Relaxed structures: P63mc BeO(10-10) on Fm-3m MgSe(100)

6 cells of BeO(10-10) on 5 of MgSe(100), with [1-210] along [001]; the film is strained by +4.0% and +1.4% in the plane and −0.9% along its normal. The learned potential PET-MAD placed the film on the substrate, for up to three pairs of terminations. DFT then relaxed up to 6 Å on each side of the interface, with the rest of the substrate held and the rest of the film rigid, and the same atoms of each slab alone.

The interface (84 Be, 35 Mg, 84 O and 35 Se atoms), relaxed in r2SCAN+rVV10:
238
Lattice="3.8544 3.8544 0 -11.5633 7.7089 0 0 0 48" pbc="T T F"
Se -1.921 1.92 7.243
Se -5.775 5.774 7.243
Se -1.921 5.774 7.243
Se -9.63 9.629 7.243
Se -5.775 9.629 7.243
Mg -3.849 3.851 7.456
Mg 0.005 3.851 7.456
Mg -11.558 7.705 7.456
Mg -7.704 7.705 7.456
Mg -3.849 7.705 7.456
Mg -1.926 1.928 9.98
Mg 1.928 1.928 9.98
Mg -5.781 5.783 9.98
Mg -1.926 5.783 9.98
Mg -5.781 9.637 9.98
Se -3.856 3.852 10.087
Se -0.002 3.852 10.087
Se 3.853 3.852 10.087
Se -7.71 7.706 10.087
Se -3.856 7.706 10.087
Mg 0 0 12.774
Se -1.927 1.927 12.774
Se 1.927 1.927 12.774
Mg -3.854 3.854 12.774
Mg 0 3.854 12.774
Se -5.782 5.782 12.774
Se -1.927 5.782 12.774
Mg -7.709 7.709 12.774
Mg -3.854 7.709 12.774
Se -5.782 9.636 12.774
Se 0 0 15.5
Mg -1.927 1.927 15.5
Mg 1.927 1.927 15.5
Se -3.854 3.854 15.5
Se 0 3.854 15.5
Mg -5.782 5.782 15.5
Mg -1.927 5.782 15.5
Se -7.709 7.709 15.5
Se -3.854 7.709 15.5
Mg -5.782 9.636 15.5
Mg 0 0 18.225
Se -1.927 1.927 18.225
Se 1.927 1.927 18.225
Mg -3.854 3.854 18.225
Mg 0 3.854 18.225
Se -5.782 5.782 18.225
Se -1.927 5.782 18.225
Mg -7.709 7.709 18.225
Mg -3.854 7.709 18.225
Se -5.782 9.636 18.225
Se -0.021 0.021 20.895
Mg -5.832 5.832 20.934
Se -7.716 7.715 20.943
Se -3.806 7.66 20.927
Mg -9.612 9.612 20.895
Mg -1.986 1.986 21.024
Se 0.058 3.797 20.986
Se -3.915 3.915 21.016
Mg -1.833 5.687 21.004
Mg -5.773 9.628 20.952
Mg -0.018 0.019 23.415
Mg -3.822 7.676 23.465
Se -5.776 9.629 23.561
Se -1.967 1.966 23.692
Se -1.832 5.686 23.723
Mg -3.963 3.963 23.777
Se -5.853 5.852 23.912
Se -9.555 9.555 23.876
Mg 0.14 3.714 24.058
Mg -7.718 7.717 24.06
O -7.62 7.618 26.216
Be 1.795 2.058 26.283
O 0.652 3.201 26.261
O -4.364 4.362 26.303
Be -6.489 6.487 26.343
O -1.175 1.174 26.468
Be -1.445 5.298 26.457
O -2.526 6.379 26.475
O -5.692 9.545 26.495
Be -0.119 0.117 26.641
Be -3.3 3.298 26.575
Be -4.628 8.481 26.626
Be -0.662 2.588 26.999
O -1.87 3.814 27.015
Be -5.786 3.87 26.996
Be 1.265 4.515 26.998
O -7.004 5.096 27.015
O 0.039 5.723 27.015
Be -3.872 5.784 26.996
O -5.098 7.002 27.015
Be -9.003 7.086 26.983
O -10.216 8.323 26.995
Be -7.087 9.001 26.983
O -8.324 10.213 26.995
Be 0.943 1.019 28.615
O -0.258 2.211 28.62
Be 2.832 2.91 28.614
O 1.641 4.111 28.62
Be -2.287 4.222 28.633
O -3.494 5.396 28.632
Be -7.413 5.516 28.623
Be -0.369 6.139 28.633
O -8.606 6.714 28.616
O -1.543 7.347 28.631
Be -5.518 7.411 28.623
O -6.717 8.605 28.617
Be -1.623 1.622 29.348
O -2.842 2.84 29.344
Be -2.915 6.769 29.347
O -4.138 7.99 29.338
Be -6.124 9.977 29.34
O -7.346 11.198 29.329
Be 0.297 3.555 29.361
Be -4.839 4.837 29.367
O -0.921 4.774 29.354
O -6.055 6.053 29.358
Be -8.054 8.052 29.364
O -9.268 9.266 29.355
Be -0.033 0.031 30.902
O -1.238 1.237 30.909
Be 1.895 1.958 30.902
Be -3.245 3.243 30.902
O 0.689 3.164 30.909
O -4.45 4.449 30.909
Be -1.317 5.17 30.902
O -2.523 6.376 30.909
Be -6.457 6.455 30.902
O -7.663 7.661 30.909
Be -4.529 8.382 30.902
O -5.735 9.588 30.909
Be -0.673 2.602 31.67
O -1.882 3.806 31.663
Be -5.813 3.886 31.67
Be 1.254 4.529 31.67
O -7.021 5.09 31.663
O 0.045 5.733 31.663
Be -3.885 5.814 31.67
O -5.094 7.018 31.663
Be -9.025 7.098 31.67
O -10.234 8.303 31.663
Be -7.097 9.026 31.67
O -8.306 10.23 31.663
Be 0.931 0.994 33.209
O -0.275 2.201 33.216
Be 2.858 2.921 33.209
O 1.652 4.128 33.216
Be -2.281 4.206 33.209
O -3.487 5.413 33.216
Be -7.42 5.491 33.209
Be -0.354 6.133 33.209
O -8.626 6.697 33.216
O -1.56 7.34 33.216
Be -5.493 7.418 33.209
O -6.699 8.625 33.216
Be -1.637 1.638 33.977
O -2.846 2.842 33.969
Be 0.29 3.565 33.977
Be -4.849 4.85 33.977
O -0.919 4.769 33.969
O -6.058 6.054 33.969
Be -2.922 6.777 33.977
O -4.131 7.981 33.969
Be -8.061 8.062 33.977
O -9.27 9.266 33.969
Be -6.134 9.989 33.977
O -7.343 11.193 33.969
Be -0.033 0.031 35.516
O -1.238 1.237 35.523
Be 1.895 1.958 35.516
Be -3.245 3.243 35.516
O 0.689 3.164 35.523
O -4.45 4.449 35.523
Be -1.317 5.17 35.516
O -2.523 6.376 35.523
Be -6.457 6.455 35.516
O -7.663 7.661 35.523
Be -4.529 8.382 35.516
O -5.735 9.588 35.523
Be -0.673 2.602 36.283
O -1.882 3.806 36.276
Be -5.813 3.886 36.283
Be 1.254 4.529 36.283
O -7.021 5.09 36.276
O 0.045 5.733 36.276
Be -3.885 5.814 36.283
O -5.094 7.018 36.276
Be -9.025 7.098 36.283
O -10.234 8.303 36.276
Be -7.097 9.026 36.283
O -8.306 10.23 36.276
Be 0.944 0.981 37.831
O -0.273 2.199 37.836
Be 2.872 2.908 37.831
O 1.654 4.127 37.836
Be -2.268 4.193 37.831
O -3.485 5.412 37.836
Be -7.407 5.478 37.831
Be -0.34 6.12 37.831
O -8.624 6.696 37.836
O -1.558 7.339 37.836
Be -5.48 7.405 37.831
O -6.697 8.623 37.836
Be -1.647 1.647 38.544
Be 0.28 3.574 38.544
Be -4.859 4.859 38.544
Be -2.932 6.786 38.544
Be -8.072 8.071 38.544
Be -6.144 9.998 38.544
O -2.837 2.836 38.56
O -0.91 4.763 38.56
O -6.05 6.048 38.56
O -4.122 7.975 38.56
O -9.261 9.26 38.56
O -7.334 11.187 38.56
Be -0.012 0.009 40.215
O -1.236 1.233 40.177
Be 1.916 1.936 40.215
Be -3.224 3.221 40.215
O 0.691 3.16 40.177
O -4.448 4.445 40.177
Be -1.297 5.148 40.215
Be -6.436 6.433 40.215
O -2.521 6.372 40.177
O -7.66 7.657 40.177
Be -4.509 8.36 40.215
O -5.733 9.584 40.177
Be -0.782 2.706 40.611
Be -5.921 3.991 40.611
Be 1.146 4.634 40.611
Be -3.994 5.918 40.611
Be -9.133 7.203 40.611
Be -7.206 9.13 40.611
O -1.845 3.769 40.808
O -6.985 5.054 40.808
O 0.082 5.696 40.808
O -5.058 6.981 40.808
O -10.197 8.266 40.808
O -8.27 10.193 40.808

The strained slab of P63mc BeO(10-10) alone (84 Be and 84 O atoms), relaxed in r2SCAN+rVV10:
168
Lattice="3.8544 3.8544 0 -11.5633 7.7089 0 0 0 28" pbc="T T F"
O -1.195 1.191 6.776
O 0.732 3.118 6.776
O -4.407 4.403 6.776
O -2.48 6.33 6.777
O -7.619 7.615 6.776
O -5.692 9.543 6.776
Be -0.133 0.129 6.964
Be 1.794 2.056 6.964
Be -3.345 3.341 6.964
Be -1.418 5.268 6.964
Be -6.557 6.553 6.964
Be -4.63 8.48 6.964
Be -0.647 2.57 7.363
O -1.874 3.798 7.405
Be 1.28 4.497 7.363
O -7.014 5.082 7.405
O 0.053 5.725 7.405
Be -3.859 5.782 7.363
O -5.086 7.01 7.405
Be -8.998 7.067 7.363
Be -1.932 7.709 7.363
O -10.226 8.294 7.405
Be -7.071 8.994 7.363
O -8.298 10.222 7.405
Be 0.929 0.994 9.042
O -0.26 2.184 9.031
Be 2.857 2.921 9.042
O 1.667 4.111 9.031
Be -2.283 4.206 9.042
O -3.472 5.396 9.031
Be -7.422 5.491 9.042
Be -0.355 6.133 9.042
O -8.612 6.681 9.031
O -1.545 7.323 9.031
Be -5.495 7.418 9.042
O -6.684 8.608 9.031
Be -1.615 1.612 9.757
O -2.837 2.833 9.753
Be 0.312 3.539 9.757
Be -4.827 4.824 9.757
O -0.91 4.76 9.753
O -6.049 6.045 9.753
Be -2.9 6.751 9.757
Be -8.039 8.036 9.757
O -4.122 7.972 9.753
O -9.261 9.257 9.753
Be -6.112 9.963 9.757
O -7.334 11.184 9.753
Be -0.023 0.02 11.31
O -1.229 1.226 11.317
Be 1.904 1.947 11.31
Be -3.235 3.232 11.31
O 0.698 3.154 11.317
O -4.441 4.438 11.317
Be -1.308 5.159 11.31
Be -6.447 6.444 11.31
O -2.514 6.365 11.317
O -7.653 7.65 11.317
Be -4.52 8.371 11.31
O -5.726 9.578 11.317
Be -0.664 2.591 12.077
O -1.873 3.795 12.07
Be -5.803 3.876 12.077
Be 1.263 4.518 12.077
O -7.012 5.08 12.07
O 0.054 5.722 12.07
Be -3.876 5.803 12.077
O -5.085 7.007 12.07
Be -9.015 7.088 12.077
O -10.224 8.292 12.07
Be -7.088 9.015 12.077
O -8.297 10.219 12.07
Be 0.94 0.984 13.616
O -0.266 2.19 13.624
Be 2.868 2.911 13.616
O 1.662 4.117 13.624
Be -2.272 4.196 13.616
O -3.478 5.402 13.624
Be -7.411 5.48 13.616
Be -0.344 6.123 13.616
O -8.617 6.687 13.624
O -1.55 7.329 13.624
Be -5.484 7.408 13.616
O -6.69 8.614 13.624
Be -1.628 1.627 14.384
O -2.837 2.831 14.377
Be 0.299 3.554 14.384
Be -4.84 4.839 14.384
O -0.909 4.759 14.377
O -6.049 6.043 14.377
Be -2.913 6.766 14.384
O -4.121 7.971 14.377
Be -8.052 8.051 14.384
O -9.261 9.255 14.377
Be -6.125 9.979 14.384
O -7.333 11.183 14.377
Be -0.023 0.02 15.923
O -1.229 1.226 15.93
Be 1.904 1.947 15.923
Be -3.235 3.232 15.923
O 0.698 3.154 15.93
O -4.441 4.438 15.93
Be -1.308 5.159 15.923
Be -6.447 6.444 15.923
O -2.514 6.365 15.93
O -7.653 7.65 15.93
Be -4.52 8.371 15.923
O -5.726 9.578 15.93
Be -0.664 2.591 16.691
O -1.873 3.795 16.683
Be -5.803 3.876 16.691
Be 1.263 4.518 16.691
O -7.012 5.08 16.683
O 0.054 5.722 16.683
Be -3.876 5.803 16.691
O -5.085 7.007 16.683
Be -9.015 7.088 16.691
O -10.224 8.292 16.683
Be -7.088 9.015 16.691
O -8.297 10.219 16.683
Be 0.954 0.97 18.238
O -0.263 2.189 18.244
Be 2.881 2.898 18.238
O 1.664 4.116 18.244
Be -2.258 4.183 18.238
O -3.476 5.401 18.244
Be -7.398 5.467 18.238
Be -0.331 6.11 18.238
O -8.615 6.686 18.244
O -1.548 7.328 18.244
Be -5.47 7.394 18.238
O -6.688 8.613 18.244
Be -1.638 1.636 18.951
O -2.828 2.825 18.968
Be 0.289 3.563 18.951
Be -4.85 4.848 18.951
O -0.901 4.752 18.968
O -6.04 6.037 18.968
Be -2.923 6.775 18.951
O -4.113 7.964 18.968
Be -8.062 8.06 18.951
O -9.252 9.249 18.968
Be -6.135 9.987 18.951
O -7.325 11.176 18.968
O -1.227 1.222 20.584
Be 1.925 1.925 20.622
O 0.701 3.149 20.584
Be -3.215 3.21 20.622
Be 3.852 3.852 20.622
O -4.439 4.434 20.584
Be -1.287 5.137 20.622
Be -6.426 6.422 20.622
O -2.511 6.362 20.584
O -7.651 7.646 20.584
Be -4.499 8.349 20.622
O -5.723 9.574 20.584
Be -0.772 2.696 21.019
Be -5.912 3.981 21.019
Be 1.155 4.623 21.019
Be -3.984 5.908 21.019
Be -9.124 7.193 21.019
Be -7.196 9.12 21.019
O -1.836 3.759 21.216
O -6.976 5.043 21.216
O 0.091 5.686 21.216
O -5.048 6.971 21.216
O -10.188 8.255 21.216
O -8.26 10.183 21.216
